Relaxed structures: amorphous As36Se59S5

A learned potential made each cell by melting and quenching, and DFT then relaxed it at 0 K.

A cell of the glass, with its volume free (36 As, 5 S and 59 Se atoms), relaxed in r2SCAN+rVV10:
100
Lattice="14.1367 0 0 0 14.1367 0 0 0 14.1367" pbc="T T T"
As 12.821 3.646 0.191
Se 10.683 6.519 0.226
Se 1.844 9.044 0.244
As 9.813 1.36 0.278
Se 4.304 5.729 0.588
Se 12.922 6.024 0.721
Se 8.043 10.145 0.672
Se 0.994 3.408 0.864
As 13.596 11.609 1.015
As 9.481 12.031 1.16
Se 7.512 6.111 1.395
As 3.927 8.967 1.511
As 9.608 4.888 1.678
Se 0.025 9.356 1.712
Se 0.954 1.26 1.798
Se 4.569 11.299 1.768
As 6.359 2.544 1.896
Se 6.154 0.188 2.206
Se 4.015 2.864 2.195
Se 11.699 0.146 3.005
Se 10.532 9.305 2.951
As 12.729 12.124 3.299
As 4.092 0.725 3.415
Se 12.555 3.428 3.429
Se 1.113 6.133 3.708
As 13.669 1.358 3.801
Se 0.931 12.629 3.844
Se 10.245 5.689 3.902
As 8.949 7.686 3.877
Se 7.149 11.227 3.856
As 6.939 2.793 4.337
As 4.938 5.758 4.283
Se 5.82 8.094 4.3
Se 8.917 1.819 4.621
Se 3.723 9.171 4.618
Se 9.07 12.152 4.85
S 6.928 4.971 5.047
As 13.878 4.673 5.062
As 0.733 8.105 5.096
As 5.398 12.363 5.129
As 10.553 10.272 5.157
Se 4.987 1.727 5.446
S 12.628 7.995 5.425
Se 1.492 3.078 5.512
Se 9.285 8.442 6.143
Se 0.937 13.026 6.21
Se 3.75 5.617 6.352
As 13.129 11.552 6.38
As 4.044 10.696 6.456
Se 6.582 13.672 6.743
Se 11.343 3.007 7.085
Se 11.494 13.198 7.129
Se 1.007 7.303 7.376
Se 0.509 2.077 7.451
As 9.016 3.523 7.476
As 12.856 7.934 7.697
Se 5.38 9.252 7.767
Se 7.796 11.826 7.787
As 5.554 5.743 7.929
As 12.285 4.885 8.24
Se 5.556 3.375 8.402
As 10.44 11.444 8.407
Se 13.104 10.43 8.493
S 9.204 5.373 8.842
Se 0.315 3.912 8.879
Se 8.776 1.694 9.065
Se 2.024 10.345 9.204
Se 3.884 6.53 9.555
Se 4.737 12.304 9.841
As 4.361 9.945 9.858
As 7.123 12.339 10.085
Se 10.888 4.906 10.245
As 7.15 2.946 10.309
Se 13.593 0.406 10.355
Se 10.413 12.501 10.513
Se 14.058 7.237 10.582
Se 2.702 2.014 10.701
Se 10.569 8.695 10.651
Se 7.415 10.071 10.861
S 6.075 1.079 11.023
As 4.619 5.022 11.218
As 1.438 9.104 11.177
As 11.796 1.792 11.338
As 9.614 10.573 11.811
Se 13.217 3.716 11.941
Se 6.647 6.2 11.903
S 13.757 10.295 11.856
As 0.984 0.988 12.106
As 12.526 8.388 12.109
Se 2.133 13.004 12.239
As 4.419 1.927 12.348
Se 2.954 5.841 12.797
Se 9.139 3.034 12.946
Se 11.927 0.606 13.421
Se 5.206 8.853 13.591
Se 3.752 14.025 13.58
Se 8.486 13.519 13.673
As 6.486 4.769 13.818
As 5.986 11.125 13.908
Se 11.461 11.053 14.116

A cell of the glass, with its volume free (36 As, 5 S and 59 Se atoms), relaxed in r2SCAN+rVV10:
100
Lattice="14.1297 0 0 0 14.1297 0 0 0 14.1297" pbc="T T T"
As 1.309 9.031 0.012
Se 10.337 9.29 0.143
Se 7.186 11.247 0.159
Se 10.746 5.528 0.267
Se 2.588 12.467 0.323
As 4.317 2.441 0.361
Se 7.367 7.406 0.429
Se 3.287 6.12 0.524
Se 0.576 11.254 0.608
Se 9.526 13.803 1.063
S 4.744 0.377 1.18
As 9.591 3.592 1.185
As 9.422 7.064 1.655
Se 1.264 1.609 1.778
As 8.766 11.638 1.914
As 2.506 7.897 1.957
Se 4.55 9.151 1.973
As 5.149 5.569 2.071
As 2.799 13.927 2.257
S 4.922 3.337 2.367
Se 12.296 9.409 2.55
Se 11.351 2.56 2.554
Se 8.439 4.969 2.75
Se 11.945 11.713 3.038
Se 0.236 5.304 3.067
As 10.23 0.578 3.215
Se 6.725 12.18 3.169
As 3.81 11.025 3.35
Se 12.275 6.161 3.623
Se 1.476 10.417 3.783
Se 8.087 1.455 3.937
Se 4.21 6.253 4.253
Se 7.5 7.639 4.468
As 12.845 8.307 4.639
As 9.106 9.442 4.703
Se 2.383 2.956 4.987
As 7.279 13.605 5.071
Se 5.006 0.258 5.155
Se 13.783 13.895 5.19
As 4.462 4.144 5.448
As 0.906 4.79 5.414
As 12.601 11.803 5.362
Se 4.427 10.46 5.631
Se 9.702 3.853 5.786
Se 13.296 3.332 6.089
Se 10.951 8.63 6.067
As 2.057 10.472 6.151
Se 10.452 12.543 6.244
As 11.638 5.034 6.635
Se 1.745 8.153 6.643
As 11.041 0.763 6.726
As 6.595 8.098 6.663
Se 7.919 10.195 6.653
Se 3.954 5.424 7.434
Se 0.253 13.751 7.463
As 4.656 0.349 7.591
Se 8.106 6.678 7.91
Se 5.909 2.386 7.973
S 9.292 1.08 8.101
As 9.017 3.375 8.06
Se 6.491 13.141 8.399
Se 12.507 0.567 8.621
Se 2.224 2.409 8.59
Se 13.633 6.435 8.574
As 5.269 10.997 8.831
Se 3.017 11.85 8.83
Se 11.033 4.365 8.904
As 1.158 8.174 9.002
Se 13.846 10.151 8.959
As 4.185 3.701 9.102
Se 4.426 8.139 9.542
Se 10.191 9.54 9.474
Se 9.641 11.808 9.454
As 14.018 4.588 10.083
As 7.511 7.583 10.087
As 12.337 9.429 10.705
Se 0.843 13.818 10.754
As 2.194 1.695 10.955
S 4.155 0.466 11.074
Se 6.231 5.801 11.138
Se 5.633 11.141 11.231
As 3.014 12.61 11.157
Se 9.52 6.878 11.318
As 6.856 2.3 11.416
Se 9.055 3.209 11.394
Se 1.811 5.269 11.431
Se 7.553 14.074 11.423
As 4.619 8.893 11.746
S 12.596 5.206 11.792
Se 12.311 11.584 11.77
As 9.903 11.776 11.83
Se 2.249 9.448 11.938
Se 9.807 0.108 12.001
As 8.183 5.308 12.517
Se 13.44 2.499 12.87
As 0.189 4.807 13.211
As 8.226 9.283 13.252
Se 0.75 0.804 13.689
Se 13.552 7.898 13.736
Se 6.65 2.652 13.811

A cell of the glass, with its volume free (36 As, 5 S and 59 Se atoms), relaxed in r2SCAN+rVV10:
100
Lattice="14.2687 0 0 0 14.2687 0 0 0 14.2687" pbc="T T T"
Se 13.22 1.382 0.202
Se 0.767 4.79 0.245
As 3.707 11.38 0.328
Se 2.491 13.515 0.316
As 6.724 6.782 0.439
Se 7.135 0.536 0.483
Se 1.966 9.722 0.495
Se 4.329 6.459 0.585
Se 9.833 9.478 0.757
As 12.238 9.79 0.899
As 4.24 4.41 1.85
Se 3.681 0.273 2.045
Se 6.557 3.746 2.018
Se 10.144 6.183 1.965
As 5.655 9.41 2.098
Se 12.2 3.567 2.42
Se 7.058 11.318 2.424
As 0.053 4.727 2.51
Se 7.105 7.54 2.72
As 9.886 8.385 2.907
As 1.225 10.006 2.851
Se 1.397 2.758 3.004
Se 12.431 8.799 3.052
Se 9.369 14.202 3.182
Se 11.671 0.259 3.319
Se 12.621 12.351 3.334
Se 3.042 11.434 3.582
As 2.066 13.652 3.65
As 11.272 5.256 3.844
Se 2.22 8.08 3.927
Se 6.394 0.262 3.969
Se 4.381 5.366 4.098
As 5.899 12.104 4.406
Se 0.021 1.929 4.733
As 4.327 3.108 4.914
Se 9.608 3.877 4.882
S 5.581 9.397 5.033
As 8.323 0.02 5.374
As 13.191 12.893 5.582
As 3.475 9.198 5.744
Se 3.111 14.228 5.746
Se 6.447 2.79 6.046
Se 7.702 12.02 5.986
Se 7.359 6.359 6.245
Se 0.065 10.863 6.345
As 1.446 1.494 6.637
As 13.702 5.585 6.554
Se 11.057 12.425 6.616
Se 2.714 3.548 6.718
Se 12.482 7.63 6.864
As 10.175 5.028 6.951
S 3.912 7.261 6.975
As 6.005 8.02 7.432
Se 12.274 3.931 7.584
As 6.711 4.555 7.685
As 10.755 0.149 7.938
Se 1.142 12.087 8.037
Se 8.857 3.719 8.468
As 0.003 8.288 8.462
Se 0.756 6.014 8.622
Se 12.969 0.415 8.92
As 4.509 2.277 8.933
Se 7.485 10.326 9.238
Se 9.761 7.594 9.304
As 9.812 10.932 9.407
Se 2.203 9.528 9.532
As 13.479 12.399 9.513
Se 4.846 13.104 9.462
Se 9.242 13.353 9.508
Se 3.078 0.38 9.653
Se 6.061 6.989 9.734
S 3.593 3.975 10.147
Se 2.872 7.47 10.222
S 13.015 8.81 10.259
Se 6.458 2.12 10.445
As 7.842 8.331 10.568
S 12.375 5.62 11.1
Se 0.583 12.859 11.434
Se 0.265 2.687 11.545
As 10.896 7.272 11.489
Se 10.734 2.447 11.6
As 5.373 3.983 11.569
Se 10.195 10.543 11.801
As 5.079 13.214 11.893
As 11.408 12.616 12.014
As 12.71 1.163 12.084
Se 1.509 6.915 12.077
As 0.201 9.002 12.161
Se 3.832 11.152 12.191
Se 7.214 12.195 12.311
Se 9.388 5.654 12.614
As 8.343 0.03 12.738
As 11.449 4.421 12.789
Se 13.442 11.816 13.096
Se 4.45 2.715 13.408
As 1.024 2.411 13.842
Se 13.132 7.898 13.865
Se 6.392 9.066 14.005
Se 10.297 13.459 13.966
As 6.79 2.796 14.097

A cell of the glass, with its volume free (36 As, 5 S and 59 Se atoms), relaxed in r2SCAN+rVV10:
100
Lattice="14.1224 0 0 0 14.1224 0 0 0 14.1224" pbc="T T T"
Se 6.884 8.07 0.038
Se 4.82 6.989 0.291
Se 2.939 4.297 0.594
As 11.596 11.076 0.642
Se 4.242 10.416 0.686
S 9.347 11.031 0.654
As 9.183 13.289 0.812
Se 11.596 13.481 0.754
Se 7.127 4.379 1.009
As 10.572 7.95 1.119
As 2.681 12.227 1.065
Se 1.416 7.776 1.189
Se 13.68 4.672 1.288
S 5.813 13.31 1.537
As 5.463 1.455 1.561
Se 7.726 2.273 1.883
Se 1.267 1.393 1.966
Se 10.301 5.771 2.064
As 1.514 3.732 2.447
Se 6.748 10.454 2.848
Se 11.955 8.988 2.876
Se 6.646 5.544 2.983
Se 1.481 10.119 3.209
Se 13.883 12.787 3.247
Se 8.988 13.58 3.231
As 6.736 12.767 3.549
As 2.915 6.892 3.729
Se 4.559 1.948 3.76
Se 12.125 1.915 3.908
As 8.826 6.102 3.927
S 3.279 9.171 4.048
As 0.276 0.877 4.092
Se 0.627 6.732 4.469
As 7.981 9.263 4.533
Se 9.571 3.856 4.606
As 11.956 4.247 4.844
As 6.661 2.043 4.917
Se 11.531 7.658 4.882
As 0.927 11.627 5.052
Se 2.92 12.986 5.113
Se 5.943 8.209 5.366
Se 1.121 3.155 5.817
Se 3.597 5.906 5.935
Se 11.91 13.116 5.99
Se 8.402 11.034 6.09
Se 6.427 0.133 6.435
Se 6.124 3.849 6.468
As 1.309 5.571 6.5
As 4.403 11.616 6.454
Se 11.749 9.274 6.553
As 11.625 1.257 6.77
Se 11.169 4.351 7.196
Se 2.957 9.796 7.235
Se 13.984 1.945 7.412
Se 8.813 7.411 7.461
As 6.403 7.539 7.644
As 9.604 9.682 7.681
Se 7.835 3.158 7.928
Se 0.299 7.961 8.146
As 11.732 12.307 8.253
As 6.343 1.369 8.503
Se 4.248 12.577 8.693
Se 6.304 9.688 8.79
Se 14.05 11.798 8.779
Se 12.789 4.612 9.012
Se 11.482 0.401 9.101
As 3.945 10.267 9.384
Se 4.194 3.809 9.605
S 3.541 7.262 9.583
As 13.357 9.641 9.581
Se 7.914 14.063 9.667
Se 2.123 0.889 9.851
Se 11.92 6.516 10.137
As 1.324 7.066 10.138
As 14.063 1.749 10.646
Se 9.835 3.063 10.615
As 8.454 11.079 10.705
Se 6.687 6.143 10.893
As 4.313 5.708 11.083
Se 0.893 9.17 11.276
As 6.077 13.862 11.265
As 3.174 2.472 11.37
Se 10.573 12.17 11.434
S 8.789 9.006 11.591
Se 1.083 3.655 11.659
As 6.59 8.427 11.777
As 1.465 12.83 12.025
As 9.184 1.307 12.175
As 11.657 3.508 12.159
As 10.711 5.819 12.171
Se 11.891 10.525 12.368
Se 6.86 11.858 12.377
Se 13.749 0.191 12.454
Se 6.824 1.631 12.626
Se 3.296 13.769 13.313
Se 12.225 7.146 13.589
As 3.095 8.642 13.745
As 1.103 5.748 13.946
Se 0.783 11.403 13.949
Se 10.309 2.593 13.958

A cell of the glass, with its volume free (36 As, 5 S and 59 Se atoms), relaxed in r2SCAN+rVV10:
100
Lattice="14.1626 0 0 0 14.1626 0 0 0 14.1626" pbc="T T T"
As 8.422 1.966 0.036
Se 8.113 8.895 0.008
As 11.589 11.858 -0.001
Se 8.554 5.344 0.109
As 10.599 8.583 0.211
Se 14.035 12.088 0.204
Se 0.618 8.544 0.264
Se 8.209 13.783 0.529
As 14.045 4.401 0.722
As 2.876 1.219 1.013
Se 5.28 5.066 1.02
Se 5.271 1.16 1.207
Se 2.658 9.446 1.34
Se 10.308 2.097 1.57
Se 13.791 7.003 1.594
Se 13.652 2.294 1.791
Se 11.017 10.339 1.796
As 3.044 4.88 1.883
As 9.974 5.27 2.097
Se 2.677 13.352 2.322
As 0.288 13.07 2.414
Se 5.861 11.384 2.569
Se 2.891 2.696 2.932
As 6.423 5.963 2.994
Se 8.099 4.211 3.2
Se 9.678 7.508 3.154
As 8.008 11.078 3.55
Se 0.951 11.243 3.889
Se 2.274 7.586 4.039
Se 11.836 12.56 4.023
Se 13.01 8.785 4.147
Se 12.566 5.323 4.228
Se 8.314 13.323 4.497
Se 4.94 4.981 4.633
Se 6.073 10.217 4.681
S 5.4 0.186 4.987
As 11.288 7.259 4.981
Se 10.522 2.219 5.265
As 13.212 11 5.309
As 3.171 0.542 5.436
Se 0.201 2.772 5.399
As 3.997 6.959 5.662
As 10.261 12.898 5.81
As 0.787 7.323 5.923
Se 0.044 0.53 6.07
As 12.239 3.71 6.07
Se 10.092 10.486 6.152
Se 7.19 2.913 6.527
Se 3.135 12.625 6.65
As 5.506 13.077 6.809
Se 2.41 5.626 6.868
Se 1.649 9.425 6.884
Se 9.474 5.449 7.21
Se 7.228 8.723 7.32
Se 3.613 2.03 7.364
As 9.451 2.918 7.353
As 7.114 5.058 7.594
As 8.342 10.871 7.741
As 5.175 9.748 8.089
Se 5.204 0.739 8.532
As 0.386 0.835 8.462
Se 13.164 5.644 8.518
Se 14.121 12.693 8.808
Se 12.273 1.589 8.926
As 11.611 13.413 8.909
S 4.32 7.889 9.023
Se 12.832 9.404 8.969
Se 8.96 0.064 9.074
As 0.961 8.694 9.064
Se 9.629 10.351 9.691
As 12.013 7.27 9.849
S 6.062 10.969 9.835
Se 7.314 4.204 9.913
As 1.005 5.84 10.027
S 1.983 10.163 10.439
As 3.128 2.696 10.524
As 8.068 6.385 10.669
As 7.628 9.622 10.843
Se 0.892 3.51 10.864
As 4.013 13.195 10.886
As 4.647 5.512 11.018
As 3.808 8.912 11.039
S 11.612 13.211 11.162
Se 2.262 0.649 11.431
As 9.415 13.81 11.351
Se 13.661 6.947 11.604
Se 6.035 0.027 11.792
Se 9.746 2.016 12.134
Se 2.896 6.914 12.122
Se 6.256 6.793 12.223
Se 9.816 5.963 12.313
Se 4.498 3.539 12.421
Se 11.531 9.989 12.624
Se 7.827 10.834 12.919
Se 3.053 12.436 13.106
Se 12.392 4.03 13.197
Se 3.902 10.233 13.732
Se 2.085 4.239 13.872
As 12.021 1.799 14.089
As 5.884 13.382 14.083

A cell of the glass, with its volume free (36 As, 5 S and 59 Se atoms), relaxed in r2SCAN+rVV10:
100
Lattice="14.2735 0 0 0 14.2735 0 0 0 14.2735" pbc="T T T"
Se 14.169 1.979 0.059
As 12.496 10.808 0.208
As 8.463 2.718 0.536
As 12.978 3.719 1.207
Se 12.198 6.941 1.191
Se 9.171 4.916 1.41
Se 1.302 13.325 1.364
As 3.716 13.25 1.439
Se 4.061 2.167 1.498
Se 1.379 8.442 1.511
As 6.159 5.789 1.644
S 5.667 10.217 1.641
Se 0.8 4.782 1.868
As 1.004 1.335 2.126
Se 3.631 10.893 2.075
As 7.166 14.154 2.281
Se 3.776 5.859 2.356
Se 9.079 1.334 2.459
Se 11.763 10.326 2.509
Se 8.565 12.207 2.537
As 14.169 6.884 2.636
Se 12.279 13.325 2.981
Se 6.545 4.016 3.284
Se 8.504 8.994 3.253
As 4.16 3.749 3.403
As 6.87 10.762 3.516
Se 13.355 1.038 3.645
As 13.625 11.419 3.649
S 9.704 4.038 4.39
Se 6.186 14.07 4.505
Se 13.043 4.572 4.721
Se 2.735 1.013 4.828
Se 10.863 7.329 4.759
Se 2.871 8.547 5.115
As 8.531 7.55 5.203
As 1.263 13.425 5.274
Se 2.066 4.859 5.727
Se 8.19 13.425 5.746
As 10.997 5.155 5.847
As 5.144 8.821 5.842
As 8.731 2.698 5.943
Se 13.029 11.034 5.997
Se 3.144 12.206 6.236
As 14.262 5.898 6.292
Se 5.35 6.424 6.311
As 12.263 13.294 6.516
Se 5.321 2.894 6.673
As 4.244 0.716 6.762
As 3.047 6.721 6.871
Se 10.848 2.124 7.012
Se 8.528 9.187 7.025
Se 0.073 0.112 7.141
As 2.36 10.393 7.611
Se 8.241 4.283 7.73
Se 7.897 14.133 7.939
Se 13.479 4.469 8.087
Se 4.642 9.737 8.062
Se 2.872 1.416 8.648
Se 11.409 13.071 8.732
As 9.067 7.646 8.807
Se 11.456 8.146 8.808
As 10.237 3.478 8.901
As 4.637 3.009 9.002
S 3.331 4.905 9.065
Se 7.91 11.992 9.06
Se 2.283 11.696 9.711
As 14.203 5.771 9.935
Se 13.537 2.074 10.05
As 13.485 13.096 9.972
Se 4.888 6.003 10.275
Se 9.326 1.86 10.439
Se 8.431 9.19 10.597
As 0.932 9.969 10.645
Se 5.969 0.205 10.7
Se 12.146 6.987 10.744
As 3.339 7.729 10.965
Se 13.035 10.977 10.982
As 6.418 12.124 10.997
Se 0.215 3.824 11.39
Se 12.825 0.42 11.709
As 6.873 7.663 11.7
As 10.608 3.234 11.961
Se 8.684 4.716 12.025
Se 4.966 9.031 12.193
Se 3.727 2.345 12.265
As 10.079 11.631 12.252
Se 2.163 6.434 12.676
Se 1.912 10.144 12.85
As 5.419 0.77 12.978
Se 7.836 12.055 13.023
Se 4.118 13.014 13.343
As 0.661 8.19 13.516
Se 10.677 9.603 13.472
Se 12.734 5.398 13.742
As 9.515 6.271 13.679
S 10.414 2.046 13.884
S 5.808 4.716 13.93
Se 7.635 7.83 13.921
Se 11.362 12.884 13.913
As 3.698 3.908 14.144
